Relaxed structures from a DFT study of gaseous AsH2(OEt); name: ethoxyarsine

They can include metastable forms and fragments. An ion may have rearranged or come apart. Learned potentials proposed many of the starting structures.

The neutral form of AsH2(OEt) (1 As, 2 C, 7 H and 1 O atoms, singlet), relaxed in ωB97X-D3(BJ):
11
pbc="F F F"
As 1.432 1.978 0.433
H 2.449 1.111 -0.313
H 0.811 2.427 -0.892
C -1.093 -1.214 0.344
C -0.099 -0.214 -0.209
O 0.262 0.694 0.823
H -0.653 -1.77 1.175
H -1.388 -1.925 -0.433
H -1.987 -0.702 0.706
H -0.534 0.34 -1.053
H 0.8 -0.726 -0.582

The cation of AsH2(OEt) (1 As, 2 C, 7 H and 1 O atoms, charge +1, doublet), relaxed in ωB97X-D3(BJ):
11
pbc="F F F"
As 0.515 1.209 -1.481
H 1.613 0.176 -1.509
H 1.126 2.576 -1.582
C -0.15 -1.205 0.347
C -0.684 0.119 0.826
O -0.163 1.272 0.081
H 0.936 -1.269 0.442
H -0.579 -1.996 0.965
H -0.448 -1.416 -0.687
H -0.395 0.341 1.855
H -1.77 0.193 0.743

The anion of AsH2(OEt) (1 As, 2 C, 7 H and 1 O atoms, charge -1, doublet), relaxed in ωB97X-D3(BJ):
11
pbc="F F F"
As 1.682 2.234 0.312
H 2.461 1.085 -0.324
H 0.797 2.415 -0.918
C -1.127 -1.259 0.316
C -0.112 -0.191 -0.109
O 0.197 0.651 0.928
H -0.722 -1.852 1.142
H -1.375 -1.936 -0.515
H -2.048 -0.781 0.666
H -0.538 0.351 -0.985
H 0.785 -0.718 -0.511

The neutral form of AsH(OEt) (1 As, 2 C, 6 H and 1 O atoms, doublet), relaxed in ωB97X-D3(BJ):
10
pbc="F F F"
As -1.405 1.769 -0.975
H -0.23 2.303 -0.145
C 0.057 -0.734 0.871
C 0.414 -0.302 -0.54
O -0.73 0.152 -1.256
H -0.326 0.111 1.449
H 0.939 -1.129 1.382
H -0.711 -1.511 0.846
H 1.178 0.486 -0.522
H 0.813 -1.145 -1.111

The cation of AsH(OEt) (1 As, 2 C, 6 H and 1 O atoms, charge +1, singlet), relaxed in ωB97X-D3(BJ):
10
pbc="F F F"
As -1.781 1.123 -0.171
H -2.234 2.354 0.606
C 0.356 -0.972 -0.613
C 0.704 0.018 0.467
O -0.334 1.041 0.687
H -0.545 -1.545 -0.373
H 0.236 -0.491 -1.589
H 1.178 -1.685 -0.703
H 1.598 0.6 0.242
H 0.823 -0.444 1.448

The anion of AsH(OEt) (1 As, 2 C, 6 H and 1 O atoms, charge -1, singlet), relaxed in ωB97X-D3(BJ):
10
pbc="F F F"
As 1.953 1.828 -0.632
H 0.968 2.878 -0.069
C -0.844 -1.174 -0.063
C 0.095 -0.024 0.29
O 0.639 0.508 -0.876
H -0.296 -1.958 -0.594
H -1.647 -0.82 -0.717
H -1.292 -1.607 0.84
H 0.888 -0.379 0.97
H -0.465 0.747 0.85
